Relaxed surfaces of ZrTa3N6 (P21/m)

Miller indices refer to the conventional cell with roughly a = 8.3 Å, b = 3.0 Å, c = 8.3 Å, beta = 90.3°. A slab's termination, or an adsorbate's site, needn't be the most stable one. Unless it was free, the lattice is the bulk crystal's, which may come from another functional.

A (111) slab (48 N, 24 Ta and 8 Zr atoms), relaxed in r2SCAN:
80
Lattice="8.6965 0 0 -1.0034 8.7454 0 0 0 25.458" pbc="T T F"
N 7.994 3.149 7.113
Zr 1.446 8.047 7.737
N 5.175 1.841 7.844
Ta 6.264 3.533 7.813
N 1.676 1.287 7.892
Ta 4.368 6.104 7.876
N 4.178 4.186 8.172
N 6.232 5.578 8.462
N 2.511 6.394 8.461
Ta 0.156 2.307 8.597
Ta 3.336 2.336 8.618
N -0.052 7.275 8.823
N 4.858 7.836 8.891
N 7.856 0.558 9.148
N 1.67 3.607 9.216
N 3.491 0.255 9.29
N 6.734 3.068 9.615
Ta 6.74 7.265 9.637
Ta 5.804 1.04 9.666
Zr 0.969 5.533 9.832
Zr 1.421 0.215 10.314
Ta 5.176 4.644 10.254
Ta 3.369 7.164 10.305
N 4.21 2.649 10.449
N 7.526 5.376 10.69
N 0.449 2.122 10.903
N 3.236 5.134 10.995
N 5.155 6.569 11.179
N 1.443 7.209 11.241
Ta 2.247 3.132 11.289
Ta 7.661 3.46 11.48
N 7.482 8.09 11.536
N 4.803 0.028 11.591
N 6.651 1.466 11.736
N 0.779 4.492 11.926
N 2.493 1.233 12
N 5.657 3.952 12.252
Ta 4.667 1.993 12.499
Zr -0.196 6.39 12.525
Ta 5.621 8.212 12.456
Zr 0.35 1.125 12.933
Ta 4.183 5.522 12.959
Ta 2.226 8.049 13.003
N 3.193 3.563 13.206
N 8.071 3.023 13.532
N 6.357 6.282 13.458
N 2.199 6.049 13.722
N 4.047 7.487 13.867
N 0.365 8.171 13.922
Ta 1.189 4.055 13.978
N 7.407 0.307 14.217
Ta 6.603 4.383 14.169
N 3.695 0.946 14.279
N 5.614 2.381 14.463
N -0.296 5.393 14.555
N 1.324 2.14 14.768
N 4.64 4.866 15.009
Zr 7.429 7.3 15.144
Ta 5.481 0.351 15.153
Ta 3.674 2.871 15.204
Zr 7.881 1.982 15.626
Ta 2.11 0.25 15.821
N 2.116 4.447 15.843
Ta 3.046 6.475 15.792
N 7.18 3.908 16.242
N 5.359 7.26 16.168
N 0.994 6.957 16.31
N 0.206 0.24 16.635
N 2.988 8.425 16.567
Ta 5.514 5.179 16.84
Ta -0.003 5.208 16.861
N 6.339 1.122 16.997
N 2.618 1.937 16.996
N 4.672 3.329 17.286
Ta 4.482 1.411 17.582
Ta 2.586 3.982 17.645
N 3.675 5.674 17.614
N 7.174 6.228 17.566
Zr 6.401 8.214 17.721
N 0.856 4.366 18.345

A (103) slab (48 N, 24 Ta and 8 Zr atoms), relaxed in r2SCAN with the first 32 atoms held:
80
Lattice="3.0474 0 0 0 25.8582 0 0 0 25.3518" pbc="T T F"
N 0.762 6.968 10.79
Ta 0.762 18.386 10.783
Ta 2.286 5.532 11.044
Ta 0.762 12.568 11.171
Zr 0.762 25.495 11.197
N 0.762 10.208 11.383
N 2.286 23.758 11.368
Zr 2.286 8.471 11.554
Ta 2.286 21.398 11.579
Ta 0.762 2.576 11.707
N 2.286 1.14 11.961
Ta 2.286 15.58 11.968
N 2.286 17.716 12.127
N 0.762 19.994 12.315
N 2.286 3.972 12.432
N 0.762 14.197 12.649
N 2.286 12.051 12.702
N 0.762 22.276 12.92
N 2.286 6.254 13.037
N 0.762 8.531 13.225
Ta 0.762 10.668 13.384
N 0.762 25.108 13.391
Ta 2.286 23.672 13.645
Ta 0.762 4.85 13.773
Zr 0.762 17.776 13.798
N 0.762 2.489 13.984
N 2.286 16.04 13.969
Zr 2.286 0.753 14.155
Ta 2.286 13.679 14.18
Ta 0.762 20.715 14.308
Ta 2.286 7.861 14.569
N 2.286 19.28 14.562
N 2.286 1.484 7.606
N 2.286 20.794 7.572
N 0.762 11.897 7.774
N 0.762 14.726 8.144
N 0.762 24.035 8.091
Ta 0.762 0.315 8.242
Ta 2.286 13.25 8.469
Ta 0.762 20.214 8.54
N 2.286 5.857 8.629
Zr 0.762 7.166 8.691
N 0.762 17.957 8.776
N 2.286 9.016 8.901
Zr 2.286 16.209 8.914
Ta 0.762 10.478 9.102
Ta 2.286 2.995 9.191
Ta 2.286 23.42 9.256
N 2.286 25.456 9.588
N 0.762 1.741 9.742
N 2.286 11.699 9.883
N 0.762 21.874 9.936
N 0.762 4.141 10.186
N 2.286 19.698 10.216
N 2.286 13.963 10.42
N 0.762 16.233 10.601
N 2.286 10.015 14.75
N 0.762 12.285 14.932
N 0.762 6.55 15.135
N 2.286 22.107 15.166
N 2.286 4.374 15.416
N 0.762 14.548 15.469
N 2.286 24.507 15.61
N 0.762 0.791 15.764
Ta 0.762 2.827 16.096
Ta 2.286 15.77 16.25
Ta 0.762 23.252 16.161
Zr 0.762 10.038 16.437
N 0.762 17.231 16.451
N 2.286 8.29 16.576
Zr 2.286 19.082 16.66
N 0.762 20.39 16.723
Ta 2.286 6.033 16.811
Ta 0.762 12.997 16.882
Ta 2.286 0.075 17.109
N 2.286 11.521 17.208
N 2.286 2.212 17.261
N 2.286 14.35 17.578
N 0.762 24.764 17.746
N 0.762 5.454 17.78

A (001) slab (24 N, 12 Ta and 4 Zr atoms), relaxed in r2SCAN with the first 18 atoms held:
40
Lattice="3.0474 0 0 0 8.1451 0 0 0 30.8596" pbc="T T F"
N 2.286 5.3 12.2
Ta 0.762 6.742 12.417
Ta 2.286 1.61 12.733
N 0.762 3.052 12.951
N 2.286 7.833 13.551
Zr 2.286 4.232 14.155
N 0.762 5.932 14.548
N 2.286 1.657 14.853
Ta 0.762 0.092 15.101
N 0.762 3.755 15.758
N 2.286 7.257 16.387
Ta 0.762 5.729 16.591
Ta 2.286 2.691 16.818
N 0.762 1.163 17.022
N 2.286 4.665 17.651
Ta 2.286 0.183 18.307
N 0.762 6.764 18.556
N 2.286 2.488 18.861
N 0.762 3.72 7.601
N 2.286 6.875 8.015
Ta 0.762 5.755 8.439
Ta 2.286 2.838 8.537
N 0.762 1.178 8.824
N 2.286 4.597 9.551
Ta 2.286 0.225 9.917
N 0.762 6.766 10.298
N 2.286 2.417 10.648
Zr 0.762 4.058 11.019
N 0.762 0.519 11.63
Zr 0.762 4.241 19.209
N 0.762 0.642 19.787
N 2.286 5.38 20.49
Ta 0.762 6.948 20.61
Ta 2.286 1.735 20.807
N 0.762 2.986 21.548
N 2.286 8.076 21.876
Zr 2.286 4.456 22.306
N 0.762 5.725 23.028
Ta 0.762 7.606 23.602
N 2.286 7.963 24.659

A (21-1) slab (60 N, 30 Ta and 10 Zr atoms), relaxed in r2SCAN:
100
Lattice="8.8028 0 0 -2.1737 9.9381 0 0 0 27.1719" pbc="T T F"
N 5.591 8.335 7.315
N 6.564 5.585 7.973
Ta 4.956 9.936 8.226
N 4.952 0.788 8.275
Ta 6.921 7.55 8.497
Ta 3.7 2.483 8.717
N 2.733 4.269 8.668
N 0.188 7.984 8.703
N 7.677 1.97 8.776
N 5.415 3.409 8.8
Zr 4.56 5.544 8.778
N 2.795 7.246 8.906
Zr 1.128 5.938 9.06
Ta 1.849 9.049 9.128
Ta 7.29 4.079 9.2
N 6.664 9.622 9.243
N 2.452 1.021 9.409
Ta 0.579 1.498 10.017
N 5.542 7.204 10.05
N 4.125 9.512 9.955
N 0.466 3.698 10.069
N -0.882 6.019 10.064
Ta 5.984 1.709 10.301
N 3.982 2.571 10.733
Ta 2.368 4.072 10.922
N 4.359 5.18 10.947
Zr 3.475 7.354 11.037
N 1.668 6.036 11.129
N 1.728 8.863 11.137
Ta 5.975 9.054 11.089
N 6.643 3.614 11.15
N 7.816 1.279 11.421
Ta 6.327 5.751 11.431
Zr -0.03 7.529 11.379
N -0.89 9.65 11.538
Ta 3.146 0.865 11.562
N 1.58 2.374 11.829
N 5.186 1.188 12.215
Ta -0.326 3.224 12.312
N 6.754 7.6 12.352
Ta 4.943 3.405 12.544
N 4.428 8.831 12.485
N -0.673 5.302 12.62
N 2.962 4.198 13.006
Ta 1.374 5.675 13.201
N 3.314 6.798 13.293
Ta 7.127 0.82 13.371
Zr 2.418 8.97 13.424
N 5.574 5.27 13.472
N 0.621 7.641 13.513
N 2.907 0.55 13.659
N 6.757 2.921 13.7
Zr -1.064 9.159 13.748
Ta 5.204 7.371 13.801
N 0.214 1.393 13.879
Ta 2.153 2.516 13.971
N 0.565 3.993 14.166
N 4.2 2.889 14.552
Ta 7.388 4.786 14.628
N 5.729 9.298 14.687
N 5.577 0.591 14.82
Ta 3.854 4.967 14.859
N 7.145 7.003 14.957
N 1.947 5.817 15.343
Ta 0.382 7.326 15.61
N 2.244 8.479 15.634
Ta 6.004 2.44 15.741
Zr 3.558 0.662 15.793
N 4.515 6.912 15.751
N 1.86 2.155 16.043
N 5.688 4.577 16.022
N -0.374 9.266 16.035
Zr 0.053 0.837 16.135
Ta 4.182 9.075 16.083
N 7.972 3.011 16.225
Ta 1.16 4.119 16.25
N -0.454 5.62 16.439
Ta 6.346 6.482 16.871
N 6.788 0.987 17.122
N 4.41 2.172 17.108
N 3.062 4.493 17.103
Ta 2.949 6.693 17.155
N 6.032 8.617 17.217
N 1.075 7.169 17.762
N 3.493 8.507 17.929
Ta 5.04 4.112 17.972
Ta -0.494 9.08 18.043
Zr 2.399 2.253 18.112
N 0.733 0.945 18.266
Zr 7.771 2.647 18.393
N 6.916 4.782 18.372
N 4.654 6.221 18.396
N 3.34 0.207 18.468
N 0.795 3.922 18.503
Ta -0.172 5.708 18.455
Ta 5.409 0.641 18.675
N -1.424 7.403 18.897
Ta 5.2 8.194 18.946
N 5.766 2.606 19.199
N 4.566 9.794 19.856

A (203) slab (60 N, 30 Ta and 10 Zr atoms), relaxed in r2SCAN:
100
Lattice="3.0474 0 0 0 29.6077 0 0 0 27.3164" pbc="T T F"
N 0.762 1.279 7.589
N 0.762 27.758 7.687
N 0.762 25.003 8.065
Zr 2.286 29.392 8.114
N 2.286 15.833 8.169
Ta 2.286 26.418 8.338
N 2.286 19.759 8.404
N 2.286 3.807 8.473
Ta 2.286 17.97 9.04
Ta 0.762 2.507 9.078
Ta 0.762 15.046 9.152
Ta 2.286 5.35 9.666
Ta 0.762 23.924 9.744
N 0.762 0.3 9.754
N 0.762 13.024 9.777
Zr 0.762 20.569 9.755
N 2.286 22.478 9.847
N 0.762 6.924 10.051
N 0.762 9.77 10.061
N 0.762 16.936 10.144
N 2.286 25.381 10.129
N 2.286 27.682 10.051
Zr 2.286 11.405 10.415
N 2.286 2.173 10.669
N 0.762 4.443 10.651
Ta 2.286 8.445 10.715
N 2.286 19.064 10.745
N 2.286 14.978 10.816
Ta 2.286 0.098 11.131
Ta 0.762 26.584 11.172
Ta 2.286 16.91 11.73
Ta 0.762 13.903 11.79
N 0.762 24.23 11.831
N 0.762 11.853 12.041
N 0.762 21.038 12.037
Ta 0.762 5.789 12.244
N 0.762 28.468 12.192
Zr 0.762 2.758 12.284
N 2.286 9.641 12.45
Zr 2.286 22.664 12.449
N 2.286 7.294 12.495
N 0.762 18.145 12.683
N 2.286 4.39 12.822
Ta 2.286 19.727 12.785
N 2.286 26.392 12.751
N 2.286 1.043 12.922
N 0.762 15.791 12.898
N 2.286 13.609 13.271
Ta 0.762 8.485 13.532
Ta 2.286 11.56 13.554
Ta 0.762 25.279 13.762
Ta 2.286 28.354 13.784
N 0.762 23.23 14.045
N 0.762 6.188 14.395
N 2.286 21.048 14.419
N 0.762 2.842 14.494
Ta 0.762 17.112 14.531
N 0.762 10.447 14.566
N 2.286 18.694 14.634
N 0.762 29.545 14.822
Zr 0.762 14.176 14.867
N 0.762 27.199 14.866
Zr 2.286 4.474 15.032
Ta 2.286 1.442 15.073
N 2.286 8.371 15.125
N 2.286 15.801 15.279
N 2.286 24.987 15.275
N 2.286 12.609 15.485
Ta 2.286 22.937 15.527
Ta 0.762 19.93 15.587
Ta 2.286 10.255 16.145
Ta 0.762 7.133 16.186
N 0.762 21.861 16.501
N 0.762 5.059 16.647
N 0.762 17.775 16.571
Ta 0.762 28.395 16.601
N 2.286 2.789 16.665
Zr 0.762 25.434 16.901
N 0.762 11.459 17.187
N 2.286 19.903 17.172
N 2.286 0.308 17.265
N 0.762 9.158 17.265
N 2.286 27.069 17.255
N 0.762 14.361 17.469
N 2.286 23.815 17.539
N 2.286 6.932 17.563
Ta 2.286 12.915 17.572
Zr 2.286 16.271 17.561
Ta 0.762 1.882 17.651
Ta 2.286 4.725 18.238
Ta 2.286 21.793 18.164
Ta 0.762 18.869 18.276
N 0.762 3.424 18.844
N 0.762 17.08 18.913
Ta 0.762 10.421 18.979
N 0.762 21.006 19.148
Zr 0.762 7.448 19.202
N 2.286 11.837 19.252
N 2.286 9.081 19.629
N 2.286 5.953 19.728

A (11-1) slab (48 N, 24 Ta and 8 Zr atoms), relaxed in r2SCAN:
80
Lattice="8.6965 0 0 1.1324 8.7296 0 0 0 25.5515" pbc="T T F"
N 1.745 0.551 7.621
N 2.567 2.941 7.73
N 5.256 1.668 7.804
N 1.477 6.233 7.836
Ta 2.817 4.822 7.898
N 7.844 2.492 7.953
N 4.655 5.437 8.216
Zr 5.885 3.635 8.527
Ta 3.474 1.089 8.553
Ta 1.981 7.988 8.695
Ta 0.833 2.421 8.771
Ta 6.846 0.923 8.94
Zr 6.211 6.945 8.992
N 7.319 5.105 9.127
N 8.345 7.637 9.268
N 4.011 7.904 9.394
N 2.282 4.669 9.77
Ta 9.114 5.675 9.809
N 5.157 0.285 9.915
N 0.283 0.848 9.908
N 2.834 1.845 10.3
N 6.606 2.431 10.303
Ta 3.875 5.985 10.318
N 9.073 3.477 10.546
N 4.665 3.887 10.534
N 2.106 7.033 10.64
N 5.794 6.469 11.01
Ta 4.799 1.932 11.229
Ta 1.91 0.119 11.342
Zr 6.776 4.464 11.287
Ta 2.39 3.567 11.548
Zr 7.352 7.947 11.595
Ta 8.163 1.745 11.655
N 8.414 5.979 11.741
N 3.888 0.185 12.25
N 3.338 5.455 12.281
N 9.454 8.524 12.294
N 6.326 1.236 12.56
N 1.452 1.849 12.561
Ta 1.564 6.495 12.661
Ta 4.908 6.861 12.89
N 3.888 2.778 12.991
N 7.71 3.39 12.991
N 1.452 4.441 13.302
N 5.714 4.833 13.258
N 3.133 7.902 13.271
N 6.754 7.377 13.811
Ta 5.873 2.882 13.897
Ta 2.949 1.06 14.004
Zr 7.816 5.409 13.956
Ta 3.43 4.507 14.21
Zr 7.26 0.162 14.264
Ta 0.54 2.695 14.322
N 9.374 6.888 14.542
N 4.366 6.323 14.912
N 0.675 0.739 15.017
N 4.963 1.15 15.005
N 7.43 2.195 15.249
Ta 2.597 7.371 15.234
N 2.506 2.782 15.251
N 5.057 3.778 15.644
N 8.879 4.342 15.637
Ta 6.055 7.681 15.742
N 4.189 8.687 15.781
N 2.461 5.452 16.158
N 6.823 5.719 16.283
N 7.849 8.251 16.425
Ta 7.19 3.704 16.612
Zr 8.957 6.411 16.56
Ta 4.506 2.206 16.78
Ta 4.491 5.368 16.857
Zr 8.151 0.992 17.025
Ta 1.865 3.537 16.999
N 1.817 7.92 17.335
N 6.192 2.135 17.598
N 8.78 2.959 17.748
N 4.995 7.123 17.716
Ta 3.655 8.534 17.653
N 2.772 1.686 17.821
N 3.595 4.076 17.931

A (10-3) slab (48 N, 24 Ta and 8 Zr atoms), relaxed in r2SCAN with the first 30 atoms held:
80
Lattice="3.0474 0 0 0 25.7278 0 0 0 25.4479" pbc="T T F"
Ta 0.762 5.045 10.783
Ta 2.286 17.81 11.036
Zr 0.762 10.732 11.21
Ta 0.762 23.613 11.191
N 0.762 13.395 11.376
N 2.286 25.175 11.458
Zr 2.286 2.111 11.624
Ta 2.286 14.957 11.642
Ta 0.762 20.76 11.797
Ta 2.286 7.797 12.05
N 2.286 22.273 12.094
N 2.286 5.715 12.207
N 0.762 3.595 12.541
N 2.286 19.412 12.459
N 0.762 9.093 12.719
N 2.286 11.464 12.729
N 2.286 16.962 12.906
N 0.762 1.145 12.989
N 0.762 14.842 13.241
Ta 0.762 12.759 13.398
N 0.762 24.012 13.354
Ta 2.286 25.524 13.651
Ta 0.762 5.6 13.805
Zr 0.762 18.446 13.824
N 0.762 21.109 13.99
N 2.286 7.162 14.072
Zr 2.286 9.825 14.238
Ta 2.286 22.671 14.257
Ta 0.762 2.747 14.411
Ta 2.286 15.512 14.664
N 2.286 21.891 7.578
N 0.762 11.348 7.718
N 2.286 1.845 7.856
N 0.762 25.045 8.035
N 0.762 8.521 8.143
N 2.286 17.046 8.286
Ta 0.762 23.035 8.281
Zr 0.762 2.951 8.55
Ta 2.286 10.057 8.452
N 2.286 14.285 8.707
Ta 0.762 15.933 8.695
N 0.762 5.723 8.778
Ta 2.286 7.247 9.05
Ta 0.762 12.776 9.023
Zr 2.286 20.346 9.049
Ta 2.286 0.137 9.117
N 2.286 23.716 9.649
N 2.286 11.674 9.856
N 0.762 21.616 9.883
N 0.762 1.407 10.075
N 2.286 3.808 10.148
N 0.762 19.046 10.149
N 2.286 9.27 10.305
N 0.762 16.214 10.649
N 0.762 7.15 10.651
N 2.286 4.343 14.799
N 2.286 13.407 14.797
N 0.762 11.287 15.143
N 2.286 1.511 15.299
N 0.762 16.748 15.3
N 2.286 19.15 15.373
N 0.762 8.882 15.592
N 2.286 24.668 15.565
N 0.762 22.568 15.799
Ta 0.762 20.42 16.331
Zr 0.762 0.211 16.399
Ta 2.286 7.78 16.425
Ta 0.762 13.31 16.398
N 0.762 6.271 16.741
N 2.286 14.834 16.67
Ta 2.286 4.623 16.753
Zr 2.286 17.606 16.898
Ta 0.762 10.499 16.996
N 0.762 3.511 17.162
Ta 2.286 23.25 17.167
N 2.286 12.036 17.305
N 2.286 21.24 17.413
N 0.762 18.712 17.592
N 2.286 9.209 17.73
N 0.762 24.393 17.87

A (10-1) slab (24 N, 12 Ta and 4 Zr atoms), relaxed in r2SCAN:
40
Lattice="3.0474 0 0 0 11.5509 0 0 0 26.2295" pbc="T T F"
N 0.762 9.253 7.582
N 2.286 6.661 7.918
N 0.762 0.407 8.26
Ta 2.286 10.426 8.511
N 0.762 3.139 8.702
Zr 2.286 4.762 8.694
Ta 0.762 7.665 8.774
Ta 2.286 1.632 9.144
N 0.762 9.567 9.86
N 0.762 5.453 10.063
N 2.286 0.071 10.513
N 2.286 7.615 10.514
N 2.286 2.512 11.11
Ta 0.762 3.919 11.386
Ta 2.286 9.534 11.38
Zr 0.762 0.939 11.917
Ta 0.762 6.767 11.878
N 2.286 5.186 12.213
N 0.762 10.385 12.599
N 2.286 8.046 12.853
N 0.762 3.344 13.377
N 2.286 1.005 13.63
N 0.762 6.204 14.016
Zr 2.286 10.451 14.313
Ta 2.286 4.623 14.352
Ta 0.762 1.856 14.85
Ta 2.286 7.471 14.843
N 0.762 8.878 15.12
N 0.762 3.775 15.716
N 0.762 11.319 15.716
N 2.286 5.937 16.166
N 2.286 1.823 16.369
Ta 0.762 9.758 17.086
Ta 2.286 3.725 17.455
Zr 0.762 6.628 17.536
N 2.286 8.251 17.527
Ta 0.762 0.964 17.718
N 2.286 10.983 17.97
N 0.762 4.729 18.312
N 2.286 2.137 18.647

A (11-1) slab (48 N, 24 Ta and 8 Zr atoms), relaxed in r2SCAN:
80
Lattice="8.6965 0 0 1.1324 8.7296 0 0 0 25.5199" pbc="T T F"
N 3.462 5.393 6.969
Zr 5.269 6.001 7.563
N 6.456 4.241 7.826
Ta 7.215 8.622 7.823
N 1.052 3.73 7.87
Ta 0.316 1.822 7.995
N 7.459 6.682 8.031
N 5.316 8.131 8.322
N 7.968 0.129 8.461
Ta 2.689 4.779 8.527
Ta 8.106 4.89 8.544
N 1.726 0.991 8.941
N 5.635 1.573 8.857
N 3.411 2.932 9.238
N 1.384 6.197 9.262
N 8.173 2.598 9.484
N 4.612 5.562 9.512
Ta 3.748 0.932 9.587
Zr 5.573 3.561 9.694
Ta 1.819 8.001 9.954
Zr 6.372 7.047 10.184
Ta 7.029 0.887 10.311
Ta 1.459 2.698 10.427
N 7.394 5.079 10.413
N 3.832 7.98 10.68
N 8.436 7.651 10.927
N 2.302 4.544 11.005
N 5.187 0.34 11.136
N 0.338 0.952 11.268
Ta 9.278 5.583 11.364
Ta 3.846 5.953 11.463
N 2.828 1.798 11.643
N 6.637 2.465 11.634
N 4.631 3.873 11.851
N 2.08 6.974 11.948
N 9.106 3.585 12.046
N 5.733 6.454 12.258
Ta 4.789 1.919 12.482
Zr 6.757 4.496 12.547
Ta 1.837 0.076 12.567
Ta 8.179 1.782 13.038
Ta 2.434 3.626 12.953
Zr 7.344 7.935 12.973
N 8.367 5.977 13.261
N 3.862 0.116 13.474
N 3.324 5.457 13.572
N 9.47 8.558 13.669
N 6.331 1.236 13.886
N 1.444 1.904 13.877
Ta 1.558 6.478 14.057
Ta 4.823 6.848 14.156
N 3.933 2.749 14.252
N 7.782 3.362 14.384
N 3.102 7.886 14.515
N 5.665 4.78 14.593
N 1.572 4.451 14.84
Ta 2.813 1.003 15.093
N 6.707 7.352 15.107
Ta 5.939 2.815 15.209
Zr 7.728 5.384 15.336
Ta 3.585 4.43 15.566
Zr 7.396 0.141 15.826
Ta 0.524 2.769 15.933
N 4.795 1.103 16.036
N 9.489 6.869 16.008
N 0.86 0.769 16.282
N 4.019 6.234 16.258
N 2.545 2.71 16.579
N 7.333 2.128 16.663
Ta 5.994 7.541 16.976
Ta 2.715 7.652 16.993
N 5 3.572 17.059
N 8.784 4.3 17.198
Ta 3.956 1.879 17.524
N 6.642 5.749 17.489
Ta 6.885 3.809 17.697
N 7.644 8.19 17.694
N 4.352 8.701 17.65
Zr 8.832 6.43 17.957
N 1.942 7.038 18.551

A (10-2) slab (36 N, 18 Ta and 6 Zr atoms), relaxed in r2SCAN with the first 23 atoms held:
60
Lattice="3.0474 0 0 0 18.2024 0 0 0 27.0103" pbc="T T F"
N 0.762 16.008 11.408
Ta 2.286 2.224 11.707
Ta 2.286 17.516 11.896
N 0.762 11.558 12.12
N 2.286 13.903 12.47
Ta 0.762 7.945 12.693
Ta 0.762 5.035 12.883
N 2.286 9.453 13.182
N 2.286 3.605 13.344
Ta 0.762 15.089 13.318
N 2.286 1.116 13.435
N 2.286 6.489 13.394
N 0.762 17.172 13.462
Zr 2.286 12.064 13.728
Zr 0.762 2.453 14.557
N 0.762 13.401 14.849
N 2.286 15.547 14.823
N 0.762 8.028 14.891
N 0.762 10.912 14.94
Ta 2.286 17.631 14.967
N 0.762 5.065 15.103
Ta 2.286 9.483 15.402
Ta 2.286 6.572 15.592
N 0.762 11.777 7.518
N 0.762 14.595 7.55
N 0.762 8.973 7.749
Ta 2.286 13.202 8.046
Ta 2.286 10.35 8.251
N 2.286 1.899 8.926
N 2.286 6.623 8.855
N 2.286 17.307 8.981
Ta 0.762 15.767 9.087
Ta 0.762 0.734 9.15
Ta 0.762 7.807 9.417
N 2.286 12.104 9.749
N 2.286 14.534 9.702
N 0.762 9.948 9.814
Zr 2.286 5.024 10.143
Zr 0.762 13.353 10.905
N 0.762 3.577 11.02
N 0.762 0.707 11.115
N 2.286 8.296 11.093
N 0.762 6.152 11.187
Ta 2.286 10.344 11.279
N 0.762 0.561 15.767
N 2.286 2.92 16.189
Ta 0.762 15.196 16.367
Ta 0.762 12.311 16.57
N 2.286 16.683 16.866
N 0.762 6.227 17.099
N 2.286 8.325 17.144
N 2.286 13.799 17.073
Ta 0.762 4.033 17.33
N 2.286 10.988 17.402
Zr 2.286 1.159 17.479
Zr 0.762 9.467 18.101
N 0.762 2.155 18.324
N 2.286 4.683 18.517
Ta 2.286 6.711 18.562
N 0.762 7.727 19.411

A (102) slab (36 N, 18 Ta and 6 Zr atoms), relaxed in r2SCAN with the first 23 atoms held:
60
Lattice="3.0474 0 0 0 18.3252 0 0 0 26.8908" pbc="T T F"
N 0.762 11.767 11.362
Ta 2.286 7.091 11.691
Zr 2.286 10.072 11.778
N 0.762 15.896 12.05
N 2.286 13.779 12.407
Zr 0.762 1.277 12.679
Ta 0.762 4.258 12.766
N 2.286 17.907 13.094
N 2.286 2.873 13.222
N 2.286 5.743 13.286
Ta 0.762 12.507 13.278
N 0.762 10.369 13.424
N 2.286 8.088 13.561
Ta 2.286 15.6 13.639
Ta 0.762 6.803 14.489
N 0.762 14.315 14.566
N 2.286 12.034 14.703
Ta 2.286 9.896 14.849
N 0.762 16.66 14.841
N 0.762 1.205 14.906
N 0.762 4.496 15.033
Zr 2.286 2.801 15.449
Ta 2.286 18.145 15.361
N 0.762 15.652 7.518
N 0.762 12.846 7.578
N 0.762 0.475 7.772
Ta 2.286 14.291 8.044
Zr 2.286 17.263 8.114
N 2.286 2.852 8.889
Zr 0.762 8.347 9.129
N 2.286 10.183 9.098
Ta 0.762 11.684 9.125
N 2.286 6.993 9.295
Ta 0.762 1.501 9.436
N 2.286 13.021 9.699
N 0.762 17.58 9.798
N 2.286 15.33 9.857
Ta 2.286 4.36 10.078
Ta 0.762 14.113 10.872
N 2.286 0.972 10.973
N 0.762 3.23 11.002
N 0.762 5.617 11.108
N 0.762 8.54 11.19
Ta 2.286 17.202 11.152
N 0.762 8.669 15.601
N 2.286 6.556 16.179
Zr 0.762 12.287 16.376
Ta 0.762 15.25 16.406
N 2.286 10.597 16.782
N 2.286 13.868 16.916
N 0.762 3.093 17.031
N 2.286 0.969 17.139
Ta 0.762 5.152 17.07
Ta 2.286 8.402 17.325
N 2.286 16.75 17.308
Ta 0.762 18.171 17.904
N 2.286 4.699 18.326
N 0.762 7.927 18.353
Ta 2.286 2.592 18.454
N 0.762 1.51 19.255

A (110) slab (48 N, 24 Ta and 8 Zr atoms), relaxed in r2SCAN:
80
Lattice="8.2585 0 0 -0.0679 8.6962 0 0 0 25.7797" pbc="T T F"
N 3.91 1.83 7.579
N 0.658 2.624 7.562
N 5.745 5.019 7.645
N 6.599 0.383 7.679
N 0.116 6.258 7.664
N 3.094 6.914 7.826
Zr 5.607 2.956 7.939
Ta 6.725 7.213 8.167
Ta 3.747 0.09 8.366
Ta 0.229 4.417 8.369
N 1.818 0.228 8.49
N 2.116 4.652 8.534
Ta 8.247 1.166 8.594
Ta 4.101 5.488 8.684
Zr 2.54 2.603 9.192
Ta 1.498 6.858 9.226
N 7.11 2.745 9.457
N 5.215 6.965 9.555
N 4.461 3.546 9.669
N 7.818 7.781 9.744
N 3.831 0.812 10.26
N 0.192 5.3 10.318
N 0.896 1.564 10.534
N 3.105 5.907 10.598
Zr 5.631 1.93 10.861
Ta 6.665 6.324 10.987
Ta 0.073 3.346 11.25
N 1.763 7.76 11.227
N 2.133 3.573 11.299
Ta 3.926 7.65 11.315
N 6.352 4.31 11.617
N 5.994 8.492 11.598
Ta 8.124 0.043 11.651
Ta 4.231 4.368 11.655
Zr 2.516 1.461 12.117
Ta 1.54 5.752 12.102
N 7.254 1.834 12.362
N 5.047 6.136 12.398
N 4.457 2.456 12.571
N 7.868 6.739 12.592
N 0.255 4.246 13.187
N 3.666 8.529 13.208
N 0.937 0.455 13.418
N 3.075 4.849 13.382
Zr 5.675 0.828 13.663
Ta 6.582 5.233 13.678
Ta 0.066 2.246 14.129
Ta 3.892 6.617 14.125
N 2.128 2.493 14.181
N 1.771 6.675 14.163
Ta 4.197 3.335 14.465
N 5.99 7.412 14.481
Ta 8.05 7.639 14.53
N 6.36 3.225 14.553
Ta 1.457 4.661 14.792
Zr 2.559 0.359 14.919
N 7.295 0.725 15.246
N 5.018 5.078 15.181
N 4.359 1.477 15.52
N 7.931 5.685 15.461
N 0.304 3.204 16.035
N 3.661 7.439 16.111
N 2.908 4.02 16.224
N 1.013 8.24 16.323
Ta 6.625 4.127 16.554
Zr 5.583 8.382 16.588
Ta 4.021 5.497 17.096
Ta 8.202 1.123 17.186
N 6.006 6.333 17.245
N 6.373 2.06 17.289
Ta 4.443 2.199 17.414
Ta 7.894 6.568 17.41
Ta 1.397 3.772 17.613
Zr 2.516 8.029 17.84
N 5.029 4.071 17.954
N 1.592 1.906 18.1
N 8.006 4.727 18.116
N 2.377 5.966 18.135
N 4.281 0.458 18.2
N 7.465 8.361 18.218
